Relaxed surfaces of ZnGaInTe4 (I-4)

Miller indices refer to the conventional cell with roughly a = 6.0 Å, c = 11.9 Å. A slab's termination, or an adsorbate's site, needn't be the most stable one. Unless it was free, the lattice is the bulk crystal's, which may come from another functional.

A (100) slab (4 Ga, 4 In, 16 Te and 4 Zn atoms), relaxed in r2SCAN+rVV10:
28
Lattice="5.9441 0 0 0 11.9959 0 0 0 26.6327" pbc="T T F"
Te 4.547 1.249 6.869
Te 1.412 4.702 6.972
In 3.012 2.907 8.359
Zn 5.589 0.465 9.015
Ga 0.382 5.552 9.09
Te 1.671 7.581 10.052
Te 4.26 10.452 10.087
Te 1.441 1.668 10.426
Te 4.491 4.372 10.385
Ga 2.945 0 11.771
Zn 2.988 6.033 11.801
In 5.932 9.007 11.809
Te 4.629 1.533 13.118
Te 1.293 4.479 13.15
Te 4.287 7.531 13.514
Te 1.679 10.477 13.482
Zn 5.929 0.035 14.832
In 2.984 3.009 14.824
Ga 0.027 5.998 14.862
Te 1.531 7.666 16.207
Te 4.426 10.37 16.248
Te 4.656 4.454 16.546
Te 1.301 1.583 16.581
Ga 2.59 11.55 17.543
Zn 3.327 6.463 17.617
In 5.904 8.905 18.274
Te 1.56 10.699 19.661
Te 4.369 7.247 19.764

A (102) slab (5 Ga, 5 In, 20 Te and 5 Zn atoms), relaxed in r2SCAN+rVV10 with the first 7 atoms held:
35
Lattice="5.9441 0 0 0 16.8888 0 0 0 23.1306" pbc="T T F"
Te 4.256 6.49 11.392
Te 4.63 10.815 11.451
Ga 0 0.076 11.555
In 0 4.298 11.555
Zn 0 8.521 11.555
Te 4.66 14.692 11.636
Te 4.286 2.086 11.739
Te 4.698 6.166 6.379
Te 4.45 14.822 6.873
Te 4.211 10.624 7.12
Te 4.323 2.044 7.166
Ga 5.547 4.132 7.694
In 5.591 8.305 7.734
Zn 5.586 12.79 7.78
Te 1.215 0.147 9.224
In 3.11 14.977 9.243
Te 1.621 4.47 9.274
Zn 2.974 2.114 9.379
Te 1.729 8.293 9.527
Ga 2.921 10.634 9.451
Te 1.391 12.708 9.662
Te 1.406 12.801 13.492
Te 1.682 0.31 13.595
Zn 2.962 14.912 13.644
Te 1.672 4.154 13.789
Ga 2.968 6.464 13.764
In 3.052 10.46 13.784
Te 1.191 8.414 13.923
Ga 5.585 12.769 15.318
Zn 5.575 4.41 15.412
In 5.602 0.339 15.457
Te 4.343 6.574 15.891
Te 4.228 14.859 16.034
Te 4.576 10.628 16.116
Te 4.641 2.424 16.754

A (100) slab (6 Ga, 6 In, 24 Te and 6 Zn atoms), relaxed in r2SCAN+rVV10 with the first 14 atoms held:
42
Lattice="5.9441 0 0 0 11.9959 0 0 0 32.5768" pbc="T T F"
Te 4.286 7.555 13.519
Te 1.688 10.439 13.488
Zn 0 0 14.802
In 2.972 2.999 14.802
Ga 0 5.998 14.802
Te 1.658 7.555 16.086
Te 4.256 10.439 16.116
Te 1.314 1.557 16.491
Te 4.66 4.441 16.461
Ga 2.972 0 17.774
Zn 2.972 5.998 17.774
In 0 8.997 17.774
Te 4.63 1.557 19.058
Te 1.284 4.441 19.088
Te 4.549 1.249 6.862
Te 1.411 4.682 6.966
In 3.009 2.893 8.364
Zn 5.586 0.447 9.003
Ga 0.38 5.543 9.078
Te 1.677 7.572 10.032
Te 4.254 10.437 10.075
Te 1.439 1.638 10.422
Te 4.491 4.372 10.383
Zn 2.986 6.037 11.8
In 5.942 9.001 11.784
Ga 2.955 11.978 11.778
Te 4.638 1.53 13.095
Te 1.286 4.463 13.112
Te 4.278 7.528 19.482
Te 1.686 10.461 19.465
Zn 5.931 0.039 20.777
In 2.974 3.003 20.793
Ga 0.017 5.98 20.799
Te 1.533 7.636 22.155
Te 4.425 10.37 22.194
Te 1.295 1.574 22.545
Te 4.662 4.439 22.502
Ga 2.592 11.541 23.499
Zn 3.33 6.445 23.574
In 5.907 8.891 24.213
Te 1.561 10.68 25.611
Te 4.367 7.247 25.715

A (102) slab (8 Ga, 8 In, 32 Te and 8 Zn atoms), relaxed in r2SCAN+rVV10 with the first 18 atoms held:
56
Lattice="5.9441 0 0 0 16.8888 0 0 0 29.4636" pbc="T T F"
Te 4.66 14.692 11.636
Te 4.286 2.086 11.739
Te 1.284 12.842 13.503
Te 1.658 0.278 13.562
Te 1.688 4.156 13.748
Ga 2.972 6.428 13.666
In 2.972 10.651 13.666
Zn 2.972 14.873 13.666
Te 1.314 8.438 13.85
Te 4.256 2.306 15.614
Te 4.63 6.631 15.673
In 0 0.114 15.777
Zn 0 4.336 15.777
Ga 0 12.781 15.777
Te 4.66 10.508 15.859
Te 4.286 14.79 15.961
Te 1.284 8.658 17.725
Te 1.658 12.983 17.784
Te 4.706 6.141 6.324
Te 4.439 14.795 6.865
Te 4.334 2.029 7.135
Te 4.221 10.619 7.062
Ga 5.562 4.116 7.649
In 5.585 8.293 7.669
Zn 5.601 12.782 7.779
Te 1.242 0.136 9.178
Te 1.646 4.45 9.228
In 3.127 14.949 9.256
Zn 3.019 2.087 9.372
Ga 2.91 10.604 9.379
Te 1.711 8.265 9.476
Te 1.398 12.679 9.666
Te 4.28 6.468 11.366
Te 4.613 10.737 11.384
Ga 0.025 0.064 11.496
In 0.047 4.263 11.506
Zn 0.029 8.48 11.561
Ga 2.988 2.297 17.889
Zn 2.99 10.681 17.937
Te 1.669 0.037 18.037
In 3.03 6.506 17.968
Te 1.315 4.285 18.098
Te 4.383 14.998 19.83
Te 4.636 2.51 19.965
Zn 5.91 0.224 20.057
Ga 0.06 8.664 20.111
In 0.089 12.65 20.104
Te 4.688 6.347 20.193
Te 4.192 10.589 20.292
Ga 2.608 14.954 21.65
In 2.607 2.535 21.825
Zn 2.633 6.614 21.798
Te 1.391 8.769 22.272
Te 1.263 0.154 22.418
Te 1.596 12.82 22.452
Te 1.667 4.627 23.123
